Relaxed structures: P42/mnm SnO2(100) on Pmc21 AlGaN2(010) [wurtzite (10-10)]

5 cells of SnO2(100) on 5 of AlGaN2(010), with [01-1] along [10-1]; the film is strained by +4.7% and +0.2% in the plane and −2.9% along its normal. The learned potential PET-MAD placed the film on the substrate, for up to three pairs of terminations. DFT then relaxed up to 6 Å on each side of the interface, with the rest of the substrate held and the rest of the film rigid, and the same atoms of each slab alone.

The interface (40 Al, 40 Ga, 80 N, 80 O and 40 Sn atoms), relaxed in r2SCAN+rVV10:
280
Lattice="3.1415 5.0877 0 -12.5658 5.0877 0 0 0 53.76" pbc="T T F"
N -3.141 1.965 7.12
N 0 1.965 7.12
N -9.424 7.053 7.12
N -6.283 7.052 7.12
N -3.141 7.052 7.12
Ga 0 0.17 7.334
Ga -9.425 5.258 7.334
Ga -6.283 5.258 7.334
Ga -3.142 5.258 7.334
Ga 0 5.258 7.334
Al -4.711 2.531 7.883
Al -1.57 2.531 7.883
Al -10.994 7.619 7.883
Al -7.852 7.619 7.883
Al -4.711 7.619 7.883
N -7.853 4.422 7.989
N -4.712 4.422 7.989
N -1.57 4.422 7.989
N 1.571 4.422 7.989
N -7.853 9.51 7.989
N -1.571 1.895 9.725
N -10.995 6.983 9.725
N -7.854 6.983 9.725
N -4.713 6.983 9.725
N -1.571 6.983 9.725
Al -10.995 5.1 9.809
Al -7.854 5.1 9.809
Al -4.712 5.1 9.809
Al -1.571 5.1 9.809
Al 1.571 5.1 9.809
N -9.425 4.499 10.634
N -6.283 4.499 10.634
N -3.142 4.499 10.634
N 0 4.499 10.634
N -9.425 9.587 10.634
Ga -3.142 2.53 10.652
Ga -0.001 2.53 10.652
Ga -9.425 7.618 10.652
Ga -6.283 7.618 10.652
Ga -3.142 7.618 10.652
Ga 0 0.002 12.492
N -3.142 1.963 12.521
N 0 1.963 12.521
Ga -9.424 5.09 12.492
Ga -6.283 5.09 12.492
Ga -3.142 5.09 12.492
Ga 0 5.09 12.492
N -9.424 7.051 12.521
N -6.283 7.051 12.521
N -3.141 7.051 12.521
Al -4.712 2.544 13.393
Al -1.571 2.544 13.393
Al 1.571 2.544 13.393
N -7.854 4.433 13.43
N -4.712 4.433 13.43
N -1.571 4.433 13.43
N 1.571 4.433 13.43
Al -7.854 7.632 13.393
Al -4.712 7.632 13.393
N -7.854 9.52 13.43
N -1.571 1.889 15.158
Al -10.995 5.088 15.195
Al -7.854 5.088 15.195
Al -4.712 5.088 15.195
Al -1.571 5.088 15.195
Al 1.571 5.088 15.195
N -10.995 6.976 15.158
N -7.854 6.976 15.158
N -4.712 6.976 15.158
N -1.571 6.976 15.158
Ga -6.283 2.546 16.096
Ga -3.141 2.546 16.096
Ga 0 2.546 16.096
N -9.424 4.507 16.067
N -6.283 4.507 16.067
N -3.142 4.507 16.067
N 0 4.507 16.067
Ga -9.424 7.634 16.096
Ga -6.283 7.634 16.096
N -9.424 9.595 16.067
Ga 0 0.002 17.927
Ga -9.424 5.09 17.927
Ga -6.283 5.09 17.927
Ga -3.142 5.09 17.927
Ga 0 5.09 17.927
N -3.142 1.963 17.956
N 0 1.963 17.956
N -9.424 7.051 17.956
N -6.283 7.051 17.956
N -3.141 7.051 17.956
Al -4.712 2.544 18.828
Al -1.571 2.544 18.828
Al 1.571 2.544 18.828
Al -7.854 7.632 18.828
Al -4.712 7.632 18.828
N -7.854 4.433 18.865
N -4.712 4.433 18.865
N -1.571 4.433 18.865
N 1.571 4.433 18.865
N -7.854 9.52 18.865
N -1.571 1.889 20.593
Al -10.995 5.088 20.631
Al -7.854 5.088 20.631
Al -4.712 5.088 20.631
Al -1.571 5.088 20.631
Al 1.571 5.088 20.631
N -10.995 6.976 20.593
N -7.854 6.976 20.593
N -4.712 6.976 20.593
N -1.571 6.976 20.593
Ga -6.283 2.546 21.532
Ga -3.141 2.546 21.532
Ga 0 2.546 21.532
N -9.424 4.507 21.503
N -6.283 4.507 21.503
N -3.142 4.507 21.503
N 0 4.507 21.503
Ga -9.424 7.634 21.532
Ga -6.283 7.634 21.532
N -9.424 9.595 21.503
N -3.123 1.964 23.401
N 0.005 1.96 23.361
Ga -12.546 5.09 23.354
Ga -9.433 5.089 23.357
Ga -6.264 5.054 23.404
Ga -3.159 5.075 23.39
Ga -0.004 5.097 23.363
N -6.299 7.021 23.377
N -3.15 7.044 23.381
N -9.428 7.053 23.381
Al -4.714 2.573 24.204
Al -1.533 2.55 24.247
Al 1.56 2.565 24.213
Al -7.854 7.64 24.229
Al -4.741 7.589 24.232
N -7.886 4.398 24.271
N -1.563 4.425 24.312
N 1.577 4.458 24.276
N -7.846 9.529 24.319
N -4.689 4.443 24.383
N -1.618 6.919 25.935
Al -7.872 5.066 26.042
Al 1.696 5.12 26.046
N -7.851 6.945 25.988
N -4.763 6.9 26.048
N -11.055 6.999 25.957
N -1.438 1.928 26.06
Al -11.047 5.111 26.135
Al -1.603 5.059 26.096
Al -4.725 5.053 26.448
Ga -6.309 2.611 26.627
Ga -3.138 2.441 26.75
N -6.391 4.379 26.82
Ga -9.443 7.648 26.78
Ga 0.104 2.752 26.945
N -9.429 4.51 26.931
N 0.058 4.723 26.88
Ga -6.327 7.67 26.858
N -9.423 9.52 26.948
N -3.042 4.321 27.063
O -9.835 6.625 28.359
O -3.508 1.937 28.529
O -4.846 5.312 28.574
O -6.34 7.716 28.737
O 0.572 3.135 28.767
Sn 0.43 5.203 28.978
Sn -9.3 4.737 29.112
Sn -3.439 3.978 29.302
Sn -4.764 6.921 29.706
Sn -10.291 7.877 29.834
O 2.299 4.788 30.102
O -1.917 3.063 30.194
O -7.658 3.847 30.161
O -3.065 5.93 30.226
O -8.922 6.611 30.589
O -7.513 9.34 30.637
O -4.826 3.321 30.778
O -0.371 5.27 30.822
O 0.857 2.202 31.107
O -6.038 6.294 31.074
Sn -6.34 4.365 31.745
Sn -12.056 5.398 31.718
Sn -1.831 6.48 31.694
Sn -0.76 3.377 31.759
Sn -7.591 7.403 31.809
O -0.981 1.431 32.606
O -3.456 7.548 32.56
O -9.128 8.595 32.573
O -2.139 4.601 32.691
O -7.759 5.494 32.736
O -3.709 2.006 33.131
O -6.255 8.104 33.141
O 0.643 4.003 33.161
O -4.992 5 33.173
O -10.671 5.992 33.171
Sn -3.522 3.874 34.046
Sn -9.177 4.892 34.046
Sn 0.876 5.909 34.046
Sn -4.779 6.927 34.046
Sn -10.434 7.944 34.046
O -2.061 2.727 34.96
O -7.716 3.744 34.96
O 2.337 4.762 34.96
O -3.318 5.779 34.96
O -8.972 6.797 34.96
O 0.767 2.218 35.441
O -4.888 3.236 35.441
O -0.49 5.271 35.441
O -6.144 6.288 35.441
O -7.401 9.341 35.441
Sn -0.696 3.365 36.355
Sn -6.35 4.383 36.355
Sn -12.005 5.4 36.355
Sn -1.952 6.418 36.355
Sn -7.607 7.435 36.355
O -0.902 1.46 37.267
O -2.159 4.513 37.267
O -7.814 5.53 37.267
O -3.415 7.565 37.267
O -9.07 8.583 37.267
O -3.729 1.968 37.75
O 0.669 4.003 37.75
O -4.986 5.021 37.75
O -10.641 6.039 37.75
O -6.243 8.074 37.75
Sn -3.522 3.874 38.663
Sn -9.177 4.892 38.663
Sn 0.876 5.909 38.663
Sn -4.779 6.927 38.663
Sn -10.434 7.944 38.663
O -2.061 2.727 39.576
O -7.716 3.744 39.576
O 2.337 4.762 39.576
O -3.318 5.779 39.576
O -8.972 6.797 39.576
O 0.767 2.218 40.057
O -4.888 3.236 40.057
O -0.49 5.271 40.057
O -6.144 6.288 40.057
O -7.401 9.341 40.057
Sn -0.696 3.365 40.971
Sn -6.35 4.383 40.971
Sn -12.005 5.4 40.971
Sn -1.952 6.418 40.971
Sn -7.607 7.435 40.971
O -0.905 1.464 41.875
O -2.161 4.517 41.875
O -7.816 5.535 41.875
O -3.418 7.57 41.875
O -9.072 8.587 41.875
O -3.738 1.973 42.372
O 0.66 4.008 42.372
O -4.995 5.026 42.372
O -10.649 6.043 42.372
O -6.252 8.078 42.372
Sn -3.518 3.875 43.273
Sn -9.173 4.893 43.273
Sn 0.88 5.91 43.273
Sn -4.775 6.928 43.273
Sn -10.43 7.945 43.273
O -2.025 2.729 44.161
O -7.68 3.747 44.161
O 2.373 4.765 44.161
O -3.282 5.782 44.161
O -8.937 6.8 44.161
O 0.881 2.27 44.753
O -4.774 3.287 44.753
O -10.428 4.305 44.753
O -0.376 5.322 44.753
O -6.03 6.34 44.753
Sn -0.747 3.318 45.615
Sn -6.401 4.335 45.615
Sn -12.056 5.353 45.615
Sn -2.003 6.37 45.615
Sn -7.658 7.388 45.615
O -0.649 1.557 46.626
O -6.303 2.575 46.626
O -1.905 4.61 46.626
O -7.56 5.628 46.626
O -8.816 8.68 46.626

The strained slab of P42/mnm SnO2(100) alone (80 O and 40 Sn atoms), relaxed in r2SCAN+rVV10:
120
Lattice="3.1415 5.0877 0 -12.5658 5.0877 0 0 0 32" pbc="T T F"
O -3.489 2.039 6.894
O 0.909 4.074 6.894
O -4.746 5.092 6.894
O -10.4 6.11 6.894
O -6.002 8.145 6.894
Sn -3.582 3.803 7.901
Sn -9.236 4.821 7.902
Sn 0.817 5.838 7.902
Sn -4.838 6.856 7.902
Sn -10.493 7.873 7.902
O -1.951 2.771 8.76
O -7.606 3.788 8.761
O 2.447 4.806 8.761
O -3.208 5.823 8.761
O -8.862 6.841 8.761
O 0.797 2.209 9.354
O -4.857 3.226 9.354
O -0.459 5.261 9.354
O -6.114 6.279 9.353
O -7.37 9.331 9.354
Sn -0.699 3.354 10.243
Sn -6.354 4.372 10.243
Sn -12.008 5.389 10.243
Sn -1.956 6.407 10.243
Sn -7.61 7.424 10.243
O -0.917 1.453 11.142
O -2.174 4.506 11.142
O -7.828 5.523 11.142
O -3.43 7.558 11.142
O -9.085 8.576 11.142
O -3.738 1.961 11.633
O 0.661 3.996 11.633
O -4.994 5.014 11.633
O -10.649 6.031 11.633
O -6.251 8.066 11.633
Sn -3.528 3.862 12.538
Sn -9.182 4.88 12.538
Sn 0.87 5.897 12.538
Sn -4.784 6.915 12.538
Sn -10.439 7.933 12.538
O -2.066 2.715 13.452
O -7.721 3.732 13.452
O 2.332 4.75 13.452
O -3.323 5.767 13.452
O -8.977 6.785 13.452
O 0.762 2.206 13.933
O -4.893 3.224 13.933
O -0.495 5.259 13.933
O -6.149 6.277 13.933
O -7.406 9.329 13.933
Sn -0.701 3.353 14.846
Sn -6.355 4.371 14.846
Sn -12.01 5.388 14.846
Sn -1.957 6.406 14.846
Sn -7.612 7.423 14.846
O -0.907 1.448 15.759
O -2.164 4.501 15.759
O -7.819 5.518 15.759
O -3.421 7.553 15.759
O -9.075 8.571 15.759
O -3.735 1.956 16.242
O 0.663 3.992 16.242
O -4.991 5.009 16.242
O -10.646 6.027 16.242
O -6.248 8.062 16.242
Sn -3.528 3.862 17.154
Sn -9.182 4.88 17.154
Sn 0.87 5.897 17.154
Sn -4.784 6.915 17.154
Sn -10.439 7.933 17.154
O -2.066 2.715 18.068
O -7.721 3.732 18.068
O 2.332 4.75 18.068
O -3.323 5.767 18.068
O -8.977 6.785 18.068
O 0.762 2.206 18.549
O -4.893 3.224 18.549
O -0.495 5.259 18.549
O -6.149 6.277 18.549
O -7.406 9.329 18.549
Sn -0.701 3.353 19.462
Sn -6.355 4.371 19.462
Sn -12.01 5.388 19.462
Sn -1.957 6.406 19.462
Sn -7.612 7.423 19.462
O -0.91 1.453 20.366
O -2.166 4.505 20.366
O -7.821 5.523 20.366
O -3.423 7.558 20.366
O -9.077 8.575 20.366
O -3.743 1.961 20.864
O 0.655 3.996 20.864
O -5 5.014 20.864
O -10.655 6.031 20.864
O -6.257 8.066 20.864
Sn -3.523 3.863 21.764
Sn -9.178 4.881 21.764
Sn 0.875 5.898 21.764
Sn -4.78 6.916 21.764
Sn -10.435 7.933 21.764
O -2.03 2.718 22.652
O -7.685 3.735 22.652
O 2.368 4.753 22.652
O -3.287 5.77 22.652
O -8.942 6.788 22.652
O 0.876 2.258 23.245
O -4.779 3.275 23.245
O -10.433 4.293 23.245
O -0.381 5.31 23.245
O -6.035 6.328 23.245
Sn -0.752 3.306 24.106
Sn -6.406 4.323 24.106
Sn -12.061 5.341 24.106
Sn -2.008 6.358 24.106
Sn -7.663 7.376 24.106
O -0.654 1.545 25.117
O -6.308 2.563 25.117
O -1.91 4.598 25.117
O -7.565 5.616 25.117
O -8.822 8.668 25.117
